Relaxed structures from a DFT study of interstitial Ti at the Lomer edge dislocation in Si (Fd-3m)

They can include metastable forms and reference structures, such as a clean host or a free molecule. Learned potentials proposed many of the starting structures, and made any amorphous part.

The defect in the dipole's cell (Si560Ti, charge +1, net moment 3 μB), relaxed in r2SCAN:
561
Lattice="19.118 -19.3038 -1.9265 19.1181 19.3038 1.9234 0 0 15.3992" pbc="T T T"
Si 21.301 -15.772 0.026
Si 15.911 -11.651 0
Si 19.658 -11.686 0.004
Si 23.485 -11.706 0.001
Si 12.15 -11.556 -0.004
Si 25.462 -10.358 -0.002
Si 10.212 -10.292 -0.003
Si 14.06 -10.274 -0.003
Si 17.796 -10.287 0
Si 21.576 -10.305 -0.001
Si 8.261 -6.464 -0.002
Si 12.105 -6.456 -0.003
Si 15.821 -6.291 -0.003
Si 19.529 -6.175 -0.003
Si 23.395 -6.155 -0.003
Si 27.33 -6.056 -0.004
Si 31.221 -6.094 -0.004
Si 10.179 -5.226 -0.003
Si 6.473 -5.012 -0.002
Si 13.889 -5.008 -0.003
Si 17.575 -4.8 -0.003
Si 21.395 -4.793 -0.003
Si 33.261 -4.811 -0.004
Si 25.285 -4.737 -0.004
Si 29.279 -4.608 -0.004
Si 8.976 -1.231 -0.003
Si 11.364 -1.228 -0.002
Si 34.499 -0.997 -0.005
Si 31.978 -0.893 -0.004
Si 14.979 -0.756 -0.003
Si 5.351 -0.745 -0.001
Si 18.864 -0.701 -0.003
Si 22.752 -0.664 -0.004
Si 1.388 -0.601 -0.001
Si 26.717 -0.555 -0.005
Si 19.312 -17.105 0.069
Si 17.541 -15.653 0.091
Si 18.845 -18.559 1.905
Si 23.432 -13.095 1.935
Si 15.839 -12.955 1.93
Si 10.199 -9.008 1.92
Si 14.05 -8.99 1.921
Si 17.786 -8.955 1.925
Si 29.298 -8.955 1.925
Si 21.561 -8.924 1.926
Si 25.449 -8.93 1.925
Si 8.262 -7.743 1.921
Si 12.123 -7.732 1.921
Si 15.892 -7.601 1.923
Si 19.632 -7.538 1.924
Si 23.479 -7.55 1.924
Si 27.372 -7.494 1.926
Si 10.168 -3.979 1.921
Si 6.549 -3.707 1.921
Si 13.79 -3.706 1.92
Si 17.385 -3.445 1.921
Si 21.216 -3.424 1.921
Si 25.157 -3.343 1.923
Si 29.245 -3.179 1.947
Si 8.477 -2.464 1.922
Si 11.862 -2.467 1.92
Si 4.942 -2.083 1.923
Si 15.395 -2.089 1.921
Si 19.2 -2.044 1.922
Si 23.062 -2.017 1.923
Si 27.051 -1.909 1.928
Si 7.945 1.901 1.923
Si 12.459 1.896 1.923
Si 16.469 2.023 1.922
Si 3.963 2.056 1.936
Si 20.34 2.056 1.921
Si 24.152 2.096 1.918
Si 27.711 2.446 1.891
Si 31.111 2.416 1.903
Si 10.204 3.107 1.922
Si 14.359 3.338 1.923
Si 6.068 3.361 1.924
Si 18.316 3.434 1.922
Si 22.156 3.458 1.921
Si 25.773 3.698 1.906
Si 33.043 3.661 1.868
Si 29.414 3.949 1.9
Si 8.26 7.477 1.924
Si 12.133 7.466 1.923
Si 16.046 7.557 1.923
Si 19.894 7.558 1.922
Si 23.628 7.624 1.92
Si 27.402 7.743 1.918
Si 10.194 8.908 1.923
Si 14.058 8.912 1.923
Si 17.962 8.945 1.922
Si 21.732 8.987 1.921
Si 25.472 9.009 1.92
Si 23.66 13.01 1.922
Si 16.057 13.106 1.922
Si 19.937 13.142 1.922
Si 18.029 14.499 1.922
Si 21.894 14.501 1.922
Ti 18.07 17.47 1.923
Si 17.658 -14.353 2
Si 21.439 -14.431 1.954
Si 19.599 -13.014 1.955
Si 33.306 -3.518 2.005
Si 35.261 -2.099 2.004
Si 31.451 -2.033 1.984
Si 34.81 2.192 1.971
Si 19.199 -17.226 3.844
Si 17.409 -15.802 3.85
Si 21.224 -15.842 3.847
Si 12.15 -11.57 3.832
Si 10.214 -10.301 3.838
Si 14.048 -10.269 3.849
Si 8.264 -6.468 3.847
Si 12.104 -6.456 3.844
Si 15.819 -6.288 3.846
Si 19.529 -6.172 3.847
Si 23.399 -6.148 3.846
Si 10.18 -5.226 3.845
Si 6.478 -5.015 3.845
Si 13.887 -5.006 3.845
Si 17.575 -4.798 3.846
Si 21.397 -4.79 3.847
Si 25.29 -4.734 3.849
Si 8.993 -1.237 3.847
Si 11.376 -1.235 3.847
Si 5.397 -0.755 3.848
Si 14.98 -0.756 3.847
Si 18.86 -0.701 3.846
Si 22.741 -0.661 3.847
Si 35.88 -0.677 3.837
Si 31.968 -0.569 3.821
Si 26.689 -0.545 3.847
Si 12.844 0.547 3.847
Si 7.537 0.552 3.846
Si 16.794 0.671 3.847
Si 20.676 0.714 3.847
Si 24.556 0.765 3.847
Si 34.129 0.796 3.819
Si 28.157 1.239 3.842
Si 30.539 1.236 3.845
Si 10.201 4.565 3.848
Si 14.231 4.733 3.848
Si 18.133 4.803 3.846
Si 21.956 4.814 3.844
Si 25.649 5.009 3.832
Si 33.075 4.987 3.81
Si 29.361 5.211 3.825
Si 8.244 6.034 3.85
Si 12.165 6.022 3.848
Si 16.125 6.157 3.847
Si 19.998 6.19 3.846
Si 23.714 6.302 3.839
Si 31.283 6.445 3.826
Si 27.435 6.454 3.834
Si 14.045 10.341 3.85
Si 17.952 10.337 3.846
Si 21.717 10.332 3.841
Si 25.458 10.298 3.844
Si 16.021 11.705 3.849
Si 23.608 11.69 3.844
Si 19.859 11.752 3.839
Si 22.047 15.885 3.823
Si 19.661 -11.672 3.873
Si 23.486 -11.703 3.858
Si 15.894 -11.646 3.853
Si 25.464 -10.357 3.854
Si 17.788 -10.289 3.85
Si 21.58 -10.297 3.86
Si 27.332 -6.058 3.859
Si 31.219 -6.108 3.876
Si 33.27 -4.855 3.918
Si 29.282 -4.616 3.871
Si 1.53 -0.671 3.853
Si 3.603 0.693 3.851
Si 6.182 4.754 3.853
Si 12.109 11.779 3.856
Si 18.154 15.873 3.885
Si 20.22 17.305 3.856
Si 18.844 -18.574 5.771
Si 17.595 -14.451 5.771
Si 21.401 -14.474 5.771
Si 19.549 -13.071 5.771
Si 23.405 -13.12 5.77
Si 15.834 -12.967 5.772
Si 10.205 -9.023 5.771
Si 14.041 -8.984 5.771
Si 17.781 -8.952 5.772
Si 29.298 -8.96 5.783
Si 21.57 -8.905 5.772
Si 25.453 -8.925 5.776
Si 8.27 -7.752 5.77
Si 12.116 -7.728 5.771
Si 15.887 -7.598 5.771
Si 19.63 -7.535 5.772
Si 23.487 -7.539 5.773
Si 27.376 -7.494 5.781
Si 10.186 -3.984 5.772
Si 6.575 -3.715 5.772
Si 13.8 -3.707 5.771
Si 17.391 -3.444 5.771
Si 21.223 -3.421 5.771
Si 33.447 -3.369 5.774
Si 25.172 -3.334 5.772
Si 29.313 -3.121 5.771
Si 8.497 -2.469 5.772
Si 11.875 -2.468 5.771
Si 4.978 -2.091 5.772
Si 15.402 -2.088 5.771
Si 19.205 -2.042 5.772
Si 23.068 -2.012 5.772
Si 35.55 -2.024 5.773
Si 27.07 -1.894 5.773
Si 31.575 -1.901 5.766
Si 7.937 1.899 5.772
Si 12.455 1.895 5.772
Si 3.941 2.04 5.777
Si 16.464 2.023 5.771
Si 20.328 2.057 5.771
Si 24.129 2.1 5.77
Si 34.543 2.119 5.764
Si 27.65 2.477 5.766
Si 31.032 2.474 5.771
Si 10.197 3.105 5.772
Si 14.354 3.337 5.772
Si 6.048 3.353 5.774
Si 18.308 3.435 5.772
Si 22.14 3.46 5.771
Si 25.727 3.723 5.769
Si 32.944 3.734 5.766
Si 29.341 3.989 5.767
Si 8.26 7.477 5.776
Si 12.133 7.465 5.774
Si 16.047 7.557 5.773
Si 19.895 7.558 5.77
Si 23.63 7.622 5.764
Si 27.402 7.736 5.761
Si 10.195 8.907 5.777
Si 14.06 8.911 5.775
Si 17.965 8.945 5.772
Si 21.734 8.987 5.764
Si 25.474 9.006 5.765
Si 23.659 13.015 5.762
Si 16.077 13.086 5.788
Si 19.952 13.129 5.757
Si 18.05 14.489 5.808
Si 21.897 14.518 5.759
Si 19.199 -17.226 7.698
Si 17.409 -15.802 7.693
Si 21.224 -15.843 7.695
Si 19.659 -11.673 7.67
Si 23.482 -11.707 7.684
Si 12.149 -11.569 7.712
Si 15.892 -11.646 7.69
Si 25.459 -10.364 7.69
Si 10.212 -10.299 7.706
Si 14.047 -10.268 7.694
Si 17.787 -10.289 7.693
Si 21.578 -10.299 7.682
Si 8.273 -6.472 7.695
Si 12.11 -6.458 7.698
Si 15.823 -6.289 7.697
Si 19.533 -6.171 7.696
Si 23.407 -6.145 7.697
Si 31.265 -6.06 7.696
Si 27.353 -6.037 7.696
Si 10.187 -5.228 7.698
Si 6.488 -5.02 7.696
Si 13.892 -5.007 7.697
Si 17.578 -4.798 7.696
Si 21.402 -4.789 7.696
Si 33.328 -4.763 7.696
Si 25.3 -4.728 7.697
Si 29.316 -4.58 7.696
Si 8.997 -1.237 7.697
Si 11.38 -1.236 7.698
Si 5.404 -0.757 7.698
Si 14.981 -0.757 7.697
Si 1.534 -0.69 7.698
Si 18.859 -0.701 7.697
Si 22.738 -0.66 7.697
Si 35.901 -0.66 7.695
Si 26.684 -0.541 7.696
Si 31.977 -0.549 7.696
Si 12.845 0.547 7.697
Si 7.54 0.55 7.697
Si 3.601 0.682 7.698
Si 16.794 0.672 7.697
Si 20.673 0.715 7.697
Si 24.55 0.769 7.697
Si 34.108 0.782 7.695
Si 28.144 1.247 7.696
Si 30.526 1.244 7.696
Si 10.196 4.562 7.697
Si 6.171 4.748 7.697
Si 14.229 4.732 7.697
Si 18.13 4.804 7.697
Si 21.95 4.816 7.696
Si 25.628 5.026 7.696
Si 33.035 5.035 7.695
Si 29.335 5.236 7.696
Si 8.235 6.027 7.696
Si 12.162 6.018 7.697
Si 16.124 6.156 7.697
Si 19.995 6.191 7.696
Si 23.698 6.316 7.697
Si 27.412 6.473 7.697
Si 31.249 6.479 7.695
Si 14.052 10.34 7.703
Si 17.964 10.33 7.701
Si 21.726 10.327 7.689
Si 25.461 10.294 7.692
Si 16.037 11.696 7.712
Si 19.87 11.749 7.691
Si 23.612 11.691 7.689
Si 12.11 11.77 7.719
Si 18.281 15.885 7.709
Si 22.105 15.857 7.695
Si 20.3 17.269 7.694
Si 17.657 -14.354 9.543
Si 18.845 -18.559 9.638
Si 21.438 -14.433 9.589
Si 23.43 -13.098 9.607
Si 15.839 -12.954 9.613
Si 19.598 -13.015 9.588
Si 10.199 -9.007 9.625
Si 14.051 -8.99 9.622
Si 17.786 -8.955 9.618
Si 29.296 -8.961 9.608
Si 21.561 -8.924 9.615
Si 25.448 -8.933 9.613
Si 8.263 -7.741 9.625
Si 12.123 -7.731 9.624
Si 15.892 -7.6 9.621
Si 23.479 -7.55 9.617
Si 19.632 -7.538 9.619
Si 27.372 -7.498 9.61
Si 10.185 -3.983 9.623
Si 6.576 -3.716 9.621
Si 13.8 -3.707 9.623
Si 17.391 -3.444 9.621
Si 21.222 -3.422 9.621
Si 33.447 -3.37 9.617
Si 25.172 -3.334 9.621
Si 29.313 -3.121 9.621
Si 8.497 -2.469 9.622
Si 11.875 -2.468 9.624
Si 4.979 -2.091 9.623
Si 15.402 -2.088 9.622
Si 19.204 -2.043 9.622
Si 23.068 -2.013 9.621
Si 35.55 -2.024 9.617
Si 27.07 -1.894 9.62
Si 31.575 -1.901 9.625
Si 7.937 1.899 9.622
Si 12.455 1.895 9.622
Si 3.941 2.04 9.618
Si 16.464 2.023 9.622
Si 20.328 2.057 9.622
Si 24.129 2.101 9.622
Si 34.543 2.119 9.626
Si 27.649 2.477 9.625
Si 31.032 2.474 9.621
Si 10.197 3.104 9.622
Si 14.355 3.337 9.622
Si 6.048 3.352 9.62
Si 18.309 3.435 9.622
Si 22.14 3.461 9.622
Si 25.726 3.724 9.624
Si 32.944 3.734 9.624
Si 29.341 3.988 9.625
Si 8.254 7.468 9.62
Si 12.133 7.46 9.622
Si 16.05 7.554 9.623
Si 19.9 7.555 9.623
Si 23.628 7.627 9.627
Si 27.399 7.741 9.63
Si 10.188 8.892 9.621
Si 14.061 8.904 9.622
Si 17.972 8.938 9.623
Si 21.732 8.994 9.624
Si 25.471 9.014 9.626
Si 23.677 13 9.62
Si 16.106 13.12 9.622
Si 19.973 13.112 9.621
Si 18.102 14.491 9.621
Si 21.921 14.495 9.621
Si 19.311 -17.105 11.474
Si 21.301 -15.773 11.516
Si 17.541 -15.654 11.452
Si 15.911 -11.651 11.544
Si 19.658 -11.686 11.538
Si 23.485 -11.707 11.54
Si 12.15 -11.556 11.548
Si 25.462 -10.359 11.541
Si 10.212 -10.292 11.548
Si 14.06 -10.274 11.547
Si 17.796 -10.287 11.543
Si 21.576 -10.306 11.542
Si 12.107 -6.456 11.548
Si 15.821 -6.29 11.547
Si 19.53 -6.175 11.545
Si 23.397 -6.154 11.543
Si 27.33 -6.061 11.532
Si 31.218 -6.109 11.515
Si 10.182 -5.226 11.549
Si 13.89 -5.007 11.548
Si 33.269 -4.856 11.473
Si 17.576 -4.799 11.546
Si 21.397 -4.793 11.545
Si 25.287 -4.738 11.54
Si 29.28 -4.618 11.52
Si 8.993 -1.236 11.547
Si 11.376 -1.235 11.548
Si 5.397 -0.756 11.548
Si 14.98 -0.757 11.546
Si 1.53 -0.671 11.543
Si 18.86 -0.701 11.547
Si 22.741 -0.661 11.546
Si 26.688 -0.544 11.544
Si 12.844 0.547 11.547
Si 7.537 0.552 11.549
Si 3.603 0.692 11.544
Si 16.794 0.671 11.547
Si 20.676 0.714 11.546
Si 24.555 0.766 11.545
Si 28.157 1.239 11.549
Si 30.539 1.236 11.546
Si 10.2 4.562 11.547
Si 14.232 4.732 11.548
Si 6.18 4.751 11.542
Si 18.134 4.803 11.548
Si 21.958 4.815 11.549
Si 8.242 6.028 11.546
Si 12.165 6.018 11.547
Si 16.127 6.156 11.548
Si 20 6.19 11.549
Si 14.051 10.34 11.541
Si 17.963 10.331 11.544
Si 16.036 11.697 11.532
Si 12.108 11.769 11.525
Si 18.281 15.885 11.534
Si 22.106 15.857 11.548
Si 20.3 17.269 11.548
Si 8.263 -6.463 11.55
Si 6.476 -5.011 11.551
Si 35.88 -0.677 11.552
Si 31.968 -0.569 11.57
Si 34.129 0.796 11.571
Si 25.647 5.012 11.56
Si 33.075 4.988 11.581
Si 29.36 5.213 11.565
Si 23.712 6.307 11.553
Si 31.282 6.447 11.564
Si 27.433 6.457 11.557
Si 21.722 10.333 11.554
Si 25.456 10.303 11.552
Si 23.608 11.697 11.554
Si 19.867 11.752 11.554
Si 33.307 -3.519 13.386
Si 29.245 -3.18 13.443
Si 35.26 -2.098 13.386
Si 31.451 -2.034 13.407
Si 34.81 2.191 13.419
Si 18.048 14.49 13.437
Si 18.82 -18.236 13.471
Si 17.65 -14.41 13.471
Si 21.436 -14.439 13.471
Si 23.429 -13.098 13.47
Si 15.863 -12.96 13.471
Si 19.583 -13.038 13.471
Si 10.2 -9.007 13.473
Si 14.052 -8.99 13.472
Si 17.788 -8.957 13.471
Si 29.297 -8.955 13.467
Si 21.562 -8.924 13.47
Si 25.449 -8.931 13.469
Si 8.263 -7.742 13.473
Si 12.124 -7.732 13.472
Si 15.894 -7.602 13.472
Si 23.479 -7.55 13.469
Si 19.632 -7.539 13.471
Si 27.372 -7.495 13.466
Si 10.17 -3.979 13.473
Si 6.549 -3.705 13.475
Si 13.791 -3.706 13.473
Si 17.386 -3.445 13.471
Si 21.216 -3.425 13.471
Si 25.156 -3.345 13.467
Si 8.478 -2.463 13.472
Si 11.863 -2.467 13.475
Si 4.942 -2.081 13.474
Si 15.396 -2.089 13.471
Si 19.2 -2.044 13.471
Si 23.061 -2.017 13.47
Si 27.05 -1.911 13.463
Si 7.945 1.9 13.472
Si 12.459 1.896 13.472
Si 16.47 2.023 13.472
Si 3.963 2.055 13.46
Si 20.341 2.056 13.472
Si 24.152 2.097 13.474
Si 27.71 2.448 13.499
Si 31.111 2.418 13.488
Si 10.204 3.105 13.473
Si 14.359 3.337 13.473
Si 6.067 3.36 13.471
Si 18.317 3.434 13.473
Si 22.157 3.458 13.473
Si 25.773 3.699 13.485
Si 33.043 3.661 13.522
Si 29.414 3.95 13.49
Si 8.26 7.476 13.469
Si 12.133 7.465 13.47
Si 16.047 7.558 13.472
Si 19.895 7.559 13.474
Si 23.628 7.626 13.475
Si 27.402 7.744 13.475
Si 10.195 8.907 13.467
Si 14.06 8.911 13.469
Si 17.964 8.946 13.473
Si 21.731 8.99 13.476
Si 25.472 9.01 13.474
Si 23.657 13.019 13.482
Si 16.076 13.086 13.457
Si 19.951 13.131 13.488
Si 21.896 14.521 13.486
Si 12.842 0.547 15.397
Si 7.517 0.56 15.398
Si 3.564 0.733 15.398
Si 16.796 0.671 15.396
Si 20.683 0.712 15.396
Si 24.574 0.759 15.396
Si 30.71 1.114 15.394
Si 35.48 1.072 15.395
Si 28.264 1.17 15.394
Si 10.202 4.566 15.397
Si 14.232 4.733 15.397
Si 6.185 4.755 15.397
Si 18.133 4.803 15.397
Si 21.957 4.814 15.397
Si 25.644 5.017 15.396
Si 33.07 5.031 15.395
Si 29.36 5.224 15.395
Si 8.245 6.035 15.397
Si 12.166 6.022 15.396
Si 16.126 6.157 15.397
Si 19.999 6.19 15.397
Si 23.709 6.307 15.396
Si 27.431 6.46 15.396
Si 31.272 6.47 15.395
Si 14.045 10.341 15.395
Si 17.952 10.337 15.399
Si 21.717 10.333 15.401
Si 25.458 10.3 15.397
Si 16.021 11.705 15.395
Si 23.608 11.691 15.398
Si 12.109 11.779 15.388
Si 19.859 11.752 15.405
Si 18.156 15.874 15.36
Si 22.047 15.886 15.422
Si 20.22 17.305 15.387
